Relaxed surfaces of Ir2NbAl (P4/mmm)

Miller indices refer to the conventional cell with roughly a = 2.9 Å, c = 7.0 Å. A slab's termination, or an adsorbate's site, needn't be the most stable one. Unless it was free, the lattice is the bulk crystal's, which may come from another functional.

A (102) slab (4 Al, 8 Ir and 4 Nb atoms), relaxed in r2SCAN:
16
Lattice="2.8949 0 0 0 9.0733 0 0 0 21.6817" pbc="T T F"
Al 1.447 1.849 7.446
Ir 0 4.022 7.479
Nb 1.447 6.392 7.607
Ir 0 8.722 7.646
Ir 0 2.043 9.619
Nb 1.447 4.437 9.749
Al 1.447 9.006 9.676
Ir 0 6.855 9.849
Ir 0 0.208 11.833
Nb 1.447 2.627 11.933
Al 1.447 7.13 12.006
Ir 0 5.02 12.063
Ir 0 7.414 14.036
Nb 1.447 0.671 14.074
Ir 0 3.041 14.203
Al 1.447 5.214 14.236

A (102) slab with H added as an adsorbate (8 Al, 1 H, 16 Ir and 8 Nb atoms), relaxed in r2SCAN with the first 16 atoms held:
33
Lattice="5.7897 0 0 0 9.0733 0 0 0 21.6817" pbc="T T F"
Al 1.447 1.849 6.196
Al 4.342 1.849 6.196
Ir 0 4.022 6.229
Ir 2.895 4.022 6.229
Nb 1.447 6.392 6.357
Nb 4.342 6.392 6.357
Ir 0 8.722 6.396
Ir 2.895 8.722 6.396
Ir 0 2.043 8.369
Ir 2.895 2.043 8.369
Al 1.447 9.006 8.426
Al 4.342 9.006 8.426
Nb 1.447 4.437 8.499
Nb 4.342 4.437 8.499
Ir 0 6.855 8.599
Ir 2.895 6.855 8.599
Ir 0 0.208 10.585
Ir 2.895 0.198 10.574
Nb 1.451 2.619 10.679
Nb 4.339 2.619 10.679
Ir 0 4.995 10.825
Ir 2.895 5.019 10.815
Al 1.441 7.123 10.754
Al 4.348 7.123 10.754
Nb 1.457 0.681 12.821
Nb 4.333 0.681 12.821
Ir 0 7.421 12.786
Ir 2.895 7.426 12.781
Ir 2.895 3.057 12.94
Ir 0 3.084 12.968
Al 1.448 5.232 12.986
Al 4.342 5.232 12.986
H 0 1.761 14.073

A (102) slab with H added as an adsorbate (8 Al, 1 H, 16 Ir and 8 Nb atoms), relaxed in r2SCAN with the first 16 atoms held:
33
Lattice="5.7897 0 0 0 9.0733 0 0 0 21.6817" pbc="T T F"
Al 1.447 1.849 6.196
Al 4.342 1.849 6.196
Ir 0 4.022 6.229
Ir 2.895 4.022 6.229
Nb 1.447 6.392 6.357
Nb 4.342 6.392 6.357
Ir 0 8.722 6.396
Ir 2.895 8.722 6.396
Ir 0 2.043 8.369
Ir 2.895 2.043 8.369
Al 1.447 9.006 8.426
Al 4.342 9.006 8.426
Nb 1.447 4.437 8.499
Nb 4.342 4.437 8.499
Ir 0 6.855 8.599
Ir 2.895 6.855 8.599
Ir 0 0.211 10.578
Ir 2.895 0.211 10.578
Nb 1.447 2.639 10.686
Nb 4.342 2.623 10.669
Ir 2.896 5.014 10.822
Ir 5.789 5.014 10.822
Al 1.447 7.133 10.755
Al 4.342 7.131 10.751
Nb 1.447 0.659 12.811
Nb 4.342 0.687 12.819
Ir 2.899 7.43 12.782
Ir 5.785 7.43 12.782
Ir 2.917 3.076 12.998
Ir 5.767 3.076 12.998
Al 4.342 5.248 12.998
Al 1.447 5.252 12.973
H 1.447 2.478 13.92

A (102) slab with H added as an adsorbate (8 Al, 1 H, 16 Ir and 8 Nb atoms), relaxed in r2SCAN with the first 16 atoms held:
33
Lattice="5.7897 0 0 0 9.0733 0 0 0 21.6817" pbc="T T F"
Al 1.447 1.849 6.196
Al 4.342 1.849 6.196
Ir 0 4.022 6.229
Ir 2.895 4.022 6.229
Nb 1.447 6.392 6.357
Nb 4.342 6.392 6.357
Ir 0 8.722 6.396
Ir 2.895 8.722 6.396
Ir 0 2.043 8.369
Ir 2.895 2.043 8.369
Al 1.447 9.006 8.426
Al 4.342 9.006 8.426
Nb 1.447 4.437 8.499
Nb 4.342 4.437 8.499
Ir 0 6.855 8.599
Ir 2.895 6.855 8.599
Ir 0 0.182 10.575
Ir 2.895 0.202 10.589
Nb 1.443 2.619 10.685
Nb 4.346 2.619 10.685
Ir 0 5.025 10.832
Ir 2.895 5.008 10.813
Al 1.45 7.128 10.769
Al 4.339 7.128 10.769
Nb 1.446 0.626 12.827
Nb 4.343 0.626 12.827
Ir 2.895 7.378 12.796
Ir 0 3 12.95
Ir 0 7.399 12.891
Ir 2.895 3.001 12.959
Al 1.454 5.172 12.984
Al 4.336 5.172 12.984
H 0 6.987 14.443

A (102) slab with CO added as an adsorbate (8 Al, 1 C, 16 Ir, 8 Nb and 1 O atoms), relaxed in r2SCAN with the first 16 atoms held:
34
Lattice="5.7897 0 0 0 9.0733 0 0 0 21.6817" pbc="T T F"
Al 1.447 1.849 6.196
Al 4.342 1.849 6.196
Ir 0 4.022 6.229
Ir 2.895 4.022 6.229
Nb 1.447 6.392 6.357
Nb 4.342 6.392 6.357
Ir 0 8.722 6.396
Ir 2.895 8.722 6.396
Ir 0 2.043 8.369
Ir 2.895 2.043 8.369
Al 1.447 9.006 8.426
Al 4.342 9.006 8.426
Nb 1.447 4.437 8.499
Nb 4.342 4.437 8.499
Ir 0 6.855 8.599
Ir 2.895 6.855 8.599
Ir 0 0.198 10.566
Ir 2.895 0.219 10.572
Nb 1.433 2.62 10.669
Nb 4.357 2.62 10.669
Ir 0 5.022 10.822
Ir 2.895 4.984 10.838
Al 1.457 7.123 10.756
Al 4.333 7.122 10.755
Nb 1.431 0.713 12.779
Nb 4.359 0.714 12.78
Ir 0 7.453 12.781
Ir 2.895 7.474 12.786
Ir -0.001 3.074 12.934
Al 1.434 5.295 13.001
Al 4.356 5.295 13.002
Ir 2.894 3.183 13.123
C 2.887 2.656 14.902
O 2.879 2.357 16.016

A (102) slab with CO added as an adsorbate (8 Al, 1 C, 16 Ir, 8 Nb and 1 O atoms), relaxed in r2SCAN with the first 16 atoms held:
34
Lattice="5.7897 0 0 0 9.0733 0 0 0 21.6817" pbc="T T F"
Al 1.447 1.849 6.196
Al 4.342 1.849 6.196
Ir 0 4.022 6.229
Ir 2.895 4.022 6.229
Nb 1.447 6.392 6.357
Nb 4.342 6.392 6.357
Ir 0 8.722 6.396
Ir 2.895 8.722 6.396
Ir 0 2.043 8.369
Ir 2.895 2.043 8.369
Al 1.447 9.006 8.426
Al 4.342 9.006 8.426
Nb 1.447 4.437 8.499
Nb 4.342 4.437 8.499
Ir 0 6.855 8.599
Ir 2.895 6.855 8.599
Ir 0 0.213 10.575
Ir 2.895 0.214 10.575
Nb 4.342 2.626 10.632
Nb 1.448 2.635 10.686
Al 4.342 7.128 10.745
Ir 0 5.007 10.832
Ir 2.894 5.008 10.833
Al 1.447 7.14 10.756
Nb 1.447 0.664 12.824
Nb 4.343 0.741 12.788
Ir 2.912 7.459 12.78
Ir 5.773 7.458 12.781
Ir 0.018 3.117 13.035
Ir 2.878 3.118 13.035
Al 1.448 5.334 12.971
Al 4.343 5.272 13.014
C 1.45 2.541 14.426
O 1.444 2.539 15.609

A (102) slab (8 Al, 16 Ir and 8 Nb atoms), relaxed in HSE06+D4 with the first 16 atoms held:
32
Lattice="5.7897 0 0 0 9.0733 0 0 0 21.6817" pbc="T T F"
Al 1.447 1.849 6.196
Al 4.342 1.849 6.196
Ir 0 4.022 6.229
Ir 2.895 4.022 6.229
Nb 1.447 6.392 6.357
Nb 4.342 6.392 6.357
Ir 0 8.722 6.396
Ir 2.895 8.722 6.396
Ir 0 2.043 8.369
Ir 2.895 2.043 8.369
Al 1.447 9.006 8.426
Al 4.342 9.006 8.426
Nb 1.447 4.437 8.499
Nb 4.342 4.437 8.499
Ir 0 6.855 8.599
Ir 2.895 6.855 8.599
Ir 0 0.199 10.535
Ir 2.895 0.199 10.535
Nb 1.447 2.628 10.626
Nb 4.342 2.628 10.626
Al 1.447 7.128 10.707
Al 4.342 7.128 10.707
Ir 0 5.027 10.758
Ir 2.895 5.027 10.758
Nb 1.447 0.688 12.723
Nb 4.342 0.688 12.723
Ir 0 7.445 12.704
Ir 2.895 7.445 12.704
Ir 0 3.05 12.859
Ir 2.895 3.05 12.859
Al 1.447 5.223 12.898
Al 4.342 5.223 12.898

A (102) slab with H added as an adsorbate (8 Al, 1 H, 16 Ir and 8 Nb atoms), relaxed in HSE06+D4 with the first 16 atoms held:
33
Lattice="5.7897 0 0 0 9.0733 0 0 0 21.6817" pbc="T T F"
Al 1.447 1.849 6.196
Al 4.342 1.849 6.196
Ir 0 4.022 6.229
Ir 2.895 4.022 6.229
Nb 1.447 6.392 6.357
Nb 4.342 6.392 6.357
Ir 0 8.722 6.396
Ir 2.895 8.722 6.396
Ir 0 2.043 8.369
Ir 2.895 2.043 8.369
Al 1.447 9.006 8.426
Al 4.342 9.006 8.426
Nb 1.447 4.437 8.499
Nb 4.342 4.437 8.499
Ir 0 6.855 8.599
Ir 2.895 6.855 8.599
Ir 0 0.2 10.528
Ir 2.895 0.193 10.522
Nb 1.452 2.628 10.618
Nb 4.338 2.628 10.618
Al 1.441 7.13 10.704
Al 4.349 7.13 10.704
Ir 0 5.015 10.767
Ir 2.895 5.037 10.757
Nb 1.458 0.724 12.715
Nb 4.332 0.724 12.715
Ir 0 7.468 12.706
Ir 2.895 7.475 12.698
Ir 2.895 3.075 12.848
Ir 0 3.099 12.872
Al 1.448 5.248 12.89
Al 4.342 5.248 12.89
H 0 1.765 13.963

A (102) slab with CO added as an adsorbate (8 Al, 1 C, 16 Ir, 8 Nb and 1 O atoms), relaxed in HSE06+D4 with the first 16 atoms held:
34
Lattice="5.7897 0 0 0 9.0733 0 0 0 21.6817" pbc="T T F"
Al 1.447 1.849 6.196
Al 4.342 1.849 6.196
Ir 0 4.022 6.229
Ir 2.895 4.022 6.229
Nb 1.447 6.392 6.357
Nb 4.342 6.392 6.357
Ir 0 8.722 6.396
Ir 2.895 8.722 6.396
Ir 0 2.043 8.369
Ir 2.895 2.043 8.369
Al 1.447 9.006 8.426
Al 4.342 9.006 8.426
Nb 1.447 4.437 8.499
Nb 4.342 4.437 8.499
Ir 0 6.855 8.599
Ir 2.895 6.855 8.599
Ir 0 0.195 10.515
Ir 2.895 0.213 10.522
Nb 1.433 2.629 10.617
Nb 4.357 2.629 10.617
Al 1.456 7.128 10.706
Al 4.334 7.128 10.706
Ir 0 5.034 10.77
Ir 2.895 5.004 10.782
Nb 1.427 0.739 12.687
Nb 4.362 0.739 12.687
Ir 0 7.484 12.698
Ir 2.895 7.512 12.709
Ir 0 3.077 12.847
Al 1.427 5.305 12.918
Al 4.363 5.305 12.918
Ir 2.895 3.199 13.007
C 2.894 2.629 14.771
O 2.892 2.311 15.872

A (102) slab with O added as an adsorbate (8 Al, 16 Ir, 8 Nb and 1 O atoms), relaxed in r2SCAN with the first 16 atoms held:
33
Lattice="5.7897 0 0 0 9.0733 0 0 0 21.6817" pbc="T T F"
Al 1.447 1.849 6.196
Al 4.342 1.849 6.196
Ir 0 4.022 6.229
Ir 2.895 4.022 6.229
Nb 1.447 6.392 6.357
Nb 4.342 6.392 6.357
Ir 0 8.722 6.396
Ir 2.895 8.722 6.396
Ir 0 2.043 8.369
Ir 2.895 2.043 8.369
Al 1.447 9.006 8.426
Al 4.342 9.006 8.426
Nb 1.447 4.437 8.499
Nb 4.342 4.437 8.499
Ir 0 6.855 8.599
Ir 2.895 6.855 8.599
Ir 2.895 0.181 10.622
Ir 0 0.195 10.664
Nb 1.446 2.567 10.675
Nb 4.344 2.567 10.674
Al 1.447 7.081 10.733
Al 4.342 7.082 10.733
Ir 0 4.934 10.807
Ir 2.895 4.959 10.808
Ir 0 7.26 12.754
Ir 2.895 7.327 12.768
Ir 2.894 2.9 12.879
Ir 5.789 3.042 12.927
Nb 1.438 0.489 12.973
Nb 4.351 0.487 12.972
Al 1.457 5.114 12.99
Al 4.332 5.115 12.99
O 5.788 1.283 14.093

A (102) slab with O added as an adsorbate (8 Al, 16 Ir, 8 Nb and 1 O atoms), relaxed in r2SCAN with the first 16 atoms held:
33
Lattice="5.7897 0 0 0 9.0733 0 0 0 21.6817" pbc="T T F"
Al 1.447 1.849 6.196
Al 4.342 1.849 6.196
Ir 0 4.022 6.229
Ir 2.895 4.022 6.229
Nb 1.447 6.392 6.357
Nb 4.342 6.392 6.357
Ir 0 8.722 6.396
Ir 2.895 8.722 6.396
Ir 0 2.043 8.369
Ir 2.895 2.043 8.369
Al 1.447 9.006 8.426
Al 4.342 9.006 8.426
Nb 1.447 4.437 8.499
Nb 4.342 4.437 8.499
Ir 0 6.855 8.599
Ir 2.895 6.855 8.599
Ir 0 0.215 10.646
Ir 2.895 0.204 10.608
Nb 1.443 2.608 10.664
Nb 4.347 2.607 10.664
Al 1.45 7.119 10.747
Al 4.339 7.12 10.747
Ir 0 5.006 10.812
Ir 2.895 4.981 10.804
Ir 0 7.159 12.775
Ir 2.894 7.322 12.756
Ir 2.895 2.884 12.902
Ir 0 2.984 12.915
Nb 1.439 0.56 12.959
Nb 4.351 0.558 12.959
Al 1.473 5.098 12.991
Al 4.317 5.098 12.991
O 0.001 8.882 14.085

A (102) slab with OH added as an adsorbate (8 Al, 1 H, 16 Ir, 8 Nb and 1 O atoms), relaxed in r2SCAN with the first 16 atoms held:
34
Lattice="5.7897 0 0 0 9.0733 0 0 0 21.6817" pbc="T T F"
Al 1.447 1.849 6.196
Al 4.342 1.849 6.196
Ir 0 4.022 6.229
Ir 2.895 4.022 6.229
Nb 1.447 6.392 6.357
Nb 4.342 6.392 6.357
Ir 0 8.722 6.396
Ir 2.895 8.722 6.396
Ir 0 2.043 8.369
Ir 2.895 2.043 8.369
Al 1.447 9.006 8.426
Al 4.342 9.006 8.426
Nb 1.447 4.437 8.499
Nb 4.342 4.437 8.499
Ir 0 6.855 8.599
Ir 2.895 6.855 8.599
Ir 0 0.207 10.629
Ir 2.895 0.194 10.596
Nb 1.453 2.591 10.671
Nb 4.337 2.591 10.671
Al 1.443 7.106 10.739
Al 4.346 7.106 10.739
Ir 0 4.954 10.818
Ir 2.895 4.992 10.807
Ir 0 7.329 12.762
Ir 2.895 7.391 12.772
Nb 1.45 0.594 12.919
Nb 4.339 0.594 12.919
Ir 2.895 2.991 12.913
Ir 0 3.1 12.936
Al 1.466 5.183 12.987
Al 4.323 5.183 12.987
O 0 1.391 14.353
H 0 1.616 15.287

A (102) slab with OH added as an adsorbate (8 Al, 1 H, 16 Ir, 8 Nb and 1 O atoms), relaxed in r2SCAN with the first 16 atoms held:
34
Lattice="5.7897 0 0 0 9.0733 0 0 0 21.6817" pbc="T T F"
Al 1.447 1.849 6.196
Al 4.342 1.849 6.196
Ir 0 4.022 6.229
Ir 2.895 4.022 6.229
Nb 1.447 6.392 6.357
Nb 4.342 6.392 6.357
Ir 0 8.722 6.396
Ir 2.895 8.722 6.396
Ir 0 2.043 8.369
Ir 2.895 2.043 8.369
Al 1.447 9.006 8.426
Al 4.342 9.006 8.426
Nb 1.447 4.437 8.499
Nb 4.342 4.437 8.499
Ir 0 6.855 8.599
Ir 2.895 6.855 8.599
Ir 0 0.214 10.613
Ir 2.895 0.213 10.597
Nb 1.438 2.625 10.675
Nb 4.351 2.624 10.675
Ir 0 5.036 10.824
Ir 2.895 5 10.802
Al 1.458 7.137 10.75
Al 4.331 7.137 10.75
Ir 0 7.208 12.773
Ir 2.895 7.353 12.775
Nb 1.462 0.639 12.898
Nb 4.328 0.638 12.898
Ir 2.895 2.96 12.93
Ir 5.789 3.038 12.945
Al 1.479 5.148 12.994
Al 4.31 5.149 12.994
O 0 8.89 14.264
H 0.001 8.582 15.174

A (102) slab with OH added as an adsorbate (8 Al, 1 H, 16 Ir, 8 Nb and 1 O atoms), relaxed in r2SCAN with the first 16 atoms held:
34
Lattice="5.7897 0 0 0 9.0733 0 0 0 21.6817" pbc="T T F"
Al 1.447 1.849 6.196
Al 4.342 1.849 6.196
Ir 0 4.022 6.229
Ir 2.895 4.022 6.229
Nb 1.447 6.392 6.357
Nb 4.342 6.392 6.357
Ir 0 8.722 6.396
Ir 2.895 8.722 6.396
Ir 0 2.043 8.369
Ir 2.895 2.043 8.369
Al 1.447 9.006 8.426
Al 4.342 9.006 8.426
Nb 1.447 4.437 8.499
Nb 4.342 4.437 8.499
Ir 0 6.855 8.599
Ir 2.895 6.855 8.599
Ir 0.024 0.206 10.593
Ir 2.872 0.206 10.593
Nb 4.342 2.635 10.623
Nb 1.447 2.531 10.744
Al 1.447 7.118 10.746
Ir 0.007 4.991 10.809
Ir 2.887 4.991 10.81
Al 4.342 7.112 10.754
Nb 4.344 0.585 12.721
Ir 0.019 7.401 12.778
Ir 2.875 7.404 12.778
Ir 2.894 2.944 12.915
Ir 5.787 2.947 12.914
Al 1.447 5.15 12.993
Al 4.341 5.183 12.976
Nb 1.448 0.585 13.496
O 1.451 0.494 15.36
H 1.446 8.928 16.075

A (102) slab with O added as an adsorbate (8 Al, 16 Ir, 8 Nb and 1 O atoms), relaxed in HSE06+D4 with the first 16 atoms held:
33
Lattice="5.7897 0 0 0 9.0733 0 0 0 21.6817" pbc="T T F"
Al 1.447 1.849 6.196
Al 4.342 1.849 6.196
Ir 0 4.022 6.229
Ir 2.895 4.022 6.229
Nb 1.447 6.392 6.357
Nb 4.342 6.392 6.357
Ir 0 8.722 6.396
Ir 2.895 8.722 6.396
Ir 0 2.043 8.369
Ir 2.895 2.043 8.369
Al 1.447 9.006 8.426
Al 4.342 9.006 8.426
Nb 1.447 4.437 8.499
Nb 4.342 4.437 8.499
Ir 0 6.855 8.599
Ir 2.895 6.855 8.599
Ir 0 0.193 10.605
Ir 2.895 0.189 10.573
Nb 1.442 2.577 10.601
Nb 4.347 2.577 10.602
Al 1.448 7.085 10.685
Al 4.341 7.085 10.685
Ir 0 4.945 10.755
Ir 2.895 4.972 10.757
Ir 0 7.278 12.669
Ir 2.895 7.35 12.684
Ir 2.895 2.903 12.772
Ir 0 3.039 12.825
Nb 1.438 0.504 12.881
Nb 4.352 0.503 12.881
Al 1.456 5.117 12.904
Al 4.334 5.117 12.904
O 0 1.279 13.973

A (102) slab with OH added as an adsorbate (8 Al, 1 H, 16 Ir, 8 Nb and 1 O atoms), relaxed in HSE06+D4 with the first 16 atoms held:
34
Lattice="5.7897 0 0 0 9.0733 0 0 0 21.6817" pbc="T T F"
Al 1.447 1.849 6.196
Al 4.342 1.849 6.196
Ir 0 4.022 6.229
Ir 2.895 4.022 6.229
Nb 1.447 6.392 6.357
Nb 4.342 6.392 6.357
Ir 0 8.722 6.396
Ir 2.895 8.722 6.396
Ir 0 2.043 8.369
Ir 2.895 2.043 8.369
Al 1.447 9.006 8.426
Al 4.342 9.006 8.426
Nb 1.447 4.437 8.499
Nb 4.342 4.437 8.499
Ir 0 6.855 8.599
Ir 2.895 6.855 8.599
Ir 2.895 0.209 10.545
Ir 0 0.212 10.565
Nb 1.451 2.625 10.599
Nb 4.338 2.625 10.599
Al 1.444 7.125 10.687
Al 4.346 7.125 10.687
Ir 0 4.982 10.766
Ir 2.895 5.018 10.756
Ir 0 7.379 12.679
Ir 2.895 7.432 12.685
Nb 1.451 0.636 12.813
Nb 4.339 0.636 12.813
Ir 2.895 3.016 12.814
Ir 0 3.115 12.842
Al 1.465 5.206 12.899
Al 4.324 5.206 12.899
O 0 1.423 14.223
H 0 1.621 15.161

A (102) slab (4 Al, 8 Ir and 4 Nb atoms), relaxed in RPBE:
16
Lattice="2.9231 0 0 0 9.1778 0 0 0 21.7429" pbc="T T F"
Al 1.462 1.889 7.433
Ir 0 4.095 7.473
Nb 1.462 6.482 7.609
Ir 0 8.838 7.632
Ir 0 2.093 9.645
Al 1.462 9.127 9.687
Nb 1.462 4.508 9.764
Ir 0 6.943 9.865
Ir 0 0.241 11.877
Nb 1.462 2.676 11.979
Ir 0 5.09 12.098
Al 1.462 7.235 12.055
Nb 1.462 0.702 14.134
Ir 0 7.524 14.111
Ir 0 3.089 14.27
Al 1.462 5.295 14.31

A (102) slab with H added as an adsorbate (12 Al, 1 H, 24 Ir and 12 Nb atoms), relaxed in RPBE with the first 24 atoms held:
49
Lattice="8.7692 0 0 0 9.1778 0 0 0 21.7429" pbc="T T F"
Al 1.462 1.889 6.183
Al 4.385 1.889 6.183
Al 7.308 1.889 6.183
Ir 0 4.095 6.223
Ir 2.923 4.095 6.223
Ir 5.846 4.095 6.223
Nb 1.462 6.482 6.359
Nb 4.385 6.482 6.359
Nb 7.308 6.482 6.359
Ir 0 8.838 6.382
Ir 2.923 8.838 6.382
Ir 5.846 8.838 6.382
Ir 0 2.093 8.395
Ir 2.923 2.093 8.395
Ir 5.846 2.093 8.395
Al 1.462 9.127 8.437
Al 4.385 9.127 8.437
Al 7.308 9.127 8.437
Nb 1.462 4.508 8.514
Nb 4.385 4.508 8.514
Nb 7.308 4.508 8.514
Ir 0 6.943 8.615
Ir 2.923 6.943 8.615
Ir 5.846 6.943 8.615
Ir 0 0.243 10.632
Ir 2.924 0.239 10.621
Ir 5.845 0.239 10.621
Nb 1.469 2.67 10.725
Nb 4.385 2.676 10.715
Nb 7.301 2.67 10.725
Ir 2.924 5.094 10.849
Ir 5.845 5.094 10.849
Al 1.455 7.232 10.809
Al 4.385 7.239 10.81
Al 7.314 7.232 10.809
Ir 0 5.067 10.865
Nb 1.455 0.724 12.895
Nb 4.385 0.718 12.863
Nb 7.315 0.724 12.895
Ir 0 7.534 12.867
Ir 2.92 7.548 12.862
Ir 5.849 7.548 12.862
Ir 2.933 3.107 13.009
Ir 5.836 3.107 13.009
Ir 0 3.152 13.028
Al 1.471 5.324 13.079
Al 4.385 5.324 13.063
Al 7.298 5.324 13.079
H 0 1.815 14.152

A (102) slab with H added as an adsorbate (12 Al, 1 H, 24 Ir and 12 Nb atoms), relaxed in RPBE with the first 24 atoms held:
49
Lattice="8.7692 0 0 0 9.1778 0 0 0 21.7429" pbc="T T F"
Al 1.462 1.889 6.183
Al 4.385 1.889 6.183
Al 7.308 1.889 6.183
Ir 0 4.095 6.223
Ir 2.923 4.095 6.223
Ir 5.846 4.095 6.223
Nb 1.462 6.482 6.359
Nb 4.385 6.482 6.359
Nb 7.308 6.482 6.359
Ir 0 8.838 6.382
Ir 2.923 8.838 6.382
Ir 5.846 8.838 6.382
Ir 0 2.093 8.395
Ir 2.923 2.093 8.395
Ir 5.846 2.093 8.395
Al 1.462 9.127 8.437
Al 4.385 9.127 8.437
Al 7.308 9.127 8.437
Nb 1.462 4.508 8.514
Nb 4.385 4.508 8.514
Nb 7.308 4.508 8.514
Ir 0 6.943 8.615
Ir 2.923 6.943 8.615
Ir 5.846 6.943 8.615
Ir 0 0.237 10.627
Ir 2.92 0.244 10.626
Ir 5.85 0.244 10.626
Nb 1.447 2.69 10.726
Nb 4.385 2.663 10.722
Nb 7.322 2.69 10.726
Ir 2.928 5.088 10.848
Ir 5.841 5.088 10.848
Al 1.472 7.239 10.807
Al 4.385 7.241 10.81
Al 7.297 7.239 10.807
Ir 0 5.118 10.878
Nb 1.464 0.726 12.893
Nb 4.385 0.679 12.877
Nb 7.305 0.726 12.893
Ir 0 7.43 12.873
Ir 2.93 7.522 12.862
Ir 5.839 7.522 12.862
Ir 0 3.089 13.033
Ir 2.929 3.081 13.016
Ir 5.84 3.081 13.016
Al 1.479 5.279 13.081
Al 4.385 5.3 13.071
Al 7.29 5.279 13.081
H 0 8.766 14.016

A (102) slab with H added as an adsorbate (12 Al, 1 H, 24 Ir and 12 Nb atoms), relaxed in RPBE with the first 24 atoms held:
49
Lattice="8.7692 0 0 0 9.1778 0 0 0 21.7429" pbc="T T F"
Al 1.462 1.889 6.183
Al 4.385 1.889 6.183
Al 7.308 1.889 6.183
Ir 0 4.095 6.223
Ir 2.923 4.095 6.223
Ir 5.846 4.095 6.223
Nb 1.462 6.482 6.359
Nb 4.385 6.482 6.359
Nb 7.308 6.482 6.359
Ir 0 8.838 6.382
Ir 2.923 8.838 6.382
Ir 5.846 8.838 6.382
Ir 0 2.093 8.395
Ir 2.923 2.093 8.395
Ir 5.846 2.093 8.395
Al 1.462 9.127 8.437
Al 4.385 9.127 8.437
Al 7.308 9.127 8.437
Nb 1.462 4.508 8.514
Nb 4.385 4.508 8.514
Nb 7.308 4.508 8.514
Ir 0 6.943 8.615
Ir 2.923 6.943 8.615
Ir 5.846 6.943 8.615
Ir 0 0.208 10.613
Ir 2.924 0.238 10.627
Ir 5.846 0.238 10.627
Nb 1.458 2.673 10.722
Nb 4.385 2.668 10.73
Nb 7.311 2.673 10.722
Ir 2.923 5.088 10.85
Ir 5.847 5.088 10.85
Al 1.462 7.24 10.829
Al 4.385 7.231 10.808
Al 7.307 7.24 10.829
Ir 0 5.11 10.872
Nb 1.458 0.679 12.883
Nb 4.385 0.707 12.88
Nb 7.312 0.679 12.883
Ir 2.942 7.517 12.87
Ir 5.827 7.517 12.87
Ir 0 3.072 13.012
Ir 2.912 3.076 13.023
Ir 5.857 3.076 13.023
Ir 0 7.541 12.989
Al 1.468 5.286 13.067
Al 4.385 5.271 13.073
Al 7.301 5.286 13.067
H 0 7.125 14.551

A (102) slab with CO added as an adsorbate (12 Al, 1 C, 24 Ir, 12 Nb and 1 O atoms), relaxed in RPBE with the first 24 atoms held:
50
Lattice="8.7692 0 0 0 9.1778 0 0 0 21.7429" pbc="T T F"
Al 1.462 1.889 6.183
Al 4.385 1.889 6.183
Al 7.308 1.889 6.183
Ir 0 4.095 6.223
Ir 2.923 4.095 6.223
Ir 5.846 4.095 6.223
Nb 1.462 6.482 6.359
Nb 4.385 6.482 6.359
Nb 7.308 6.482 6.359
Ir 0 8.838 6.382
Ir 2.923 8.838 6.382
Ir 5.846 8.838 6.382
Ir 0 2.093 8.395
Ir 2.923 2.093 8.395
Ir 5.846 2.093 8.395
Al 1.462 9.127 8.437
Al 4.385 9.127 8.437
Al 7.308 9.127 8.437
Nb 1.462 4.508 8.514
Nb 4.385 4.508 8.514
Nb 7.308 4.508 8.514
Ir 0 6.943 8.615
Ir 2.923 6.943 8.615
Ir 5.846 6.943 8.615
Ir 0.001 0.242 10.616
Ir 5.846 0.242 10.616
Ir 2.923 0.258 10.623
Nb 1.439 2.675 10.715
Nb 4.408 2.675 10.715
Nb 7.308 2.678 10.716
Al 1.473 7.231 10.812
Al 4.373 7.231 10.812
Al 7.308 7.241 10.809
Ir 2.923 5.043 10.879
Ir 0.001 5.097 10.852
Ir 5.845 5.098 10.852
Nb 1.444 0.742 12.856
Nb 4.402 0.742 12.856
Nb 7.308 0.732 12.86
Ir 0.005 7.563 12.859
Ir 2.923 7.58 12.868
Ir 5.841 7.563 12.859
Ir 5.871 3.124 13.006
Ir 8.744 3.125 13.007
Al 1.44 5.369 13.088
Al 4.406 5.368 13.087
Al 7.308 5.357 13.072
Ir 2.923 3.232 13.21
C 2.921 2.78 15.025
O 2.92 2.535 16.166

A (102) slab with CO added as an adsorbate (12 Al, 1 C, 24 Ir, 12 Nb and 1 O atoms), relaxed in RPBE with the first 24 atoms held:
50
Lattice="8.7692 0 0 0 9.1778 0 0 0 21.7429" pbc="T T F"
Al 1.462 1.889 6.183
Al 4.385 1.889 6.183
Al 7.308 1.889 6.183
Ir 0 4.095 6.223
Ir 2.923 4.095 6.223
Ir 5.846 4.095 6.223
Nb 1.462 6.482 6.359
Nb 4.385 6.482 6.359
Nb 7.308 6.482 6.359
Ir 0 8.838 6.382
Ir 2.923 8.838 6.382
Ir 5.846 8.838 6.382
Ir 0 2.093 8.395
Ir 2.923 2.093 8.395
Ir 5.846 2.093 8.395
Al 1.462 9.127 8.437
Al 4.385 9.127 8.437
Al 7.308 9.127 8.437
Nb 1.462 4.508 8.514
Nb 4.385 4.508 8.514
Nb 7.308 4.508 8.514
Ir 0 6.943 8.615
Ir 2.923 6.943 8.615
Ir 5.846 6.943 8.615
Ir 5.846 0.24 10.614
Ir 2.925 0.251 10.625
Ir 8.767 0.251 10.625
Nb 1.462 2.684 10.749
Nb 4.392 2.679 10.696
Nb 7.3 2.679 10.695
Al 1.461 7.246 10.811
Al 4.384 7.238 10.806
Al 7.309 7.238 10.806
Ir 0 5.078 10.868
Ir 2.923 5.078 10.868
Ir 5.846 5.096 10.852
Nb 1.462 0.694 12.896
Nb 4.387 0.744 12.858
Nb 7.306 0.744 12.858
Ir 2.937 7.556 12.858
Ir 5.846 7.556 12.861
Ir 8.755 7.556 12.859
Ir 5.846 3.112 13.003
Ir 0.027 3.165 13.11
Ir 2.897 3.164 13.11
Al 4.398 5.342 13.082
Al 7.294 5.342 13.083
Al 1.462 5.409 13.056
C 1.46 2.597 14.524
O 1.456 2.569 15.722
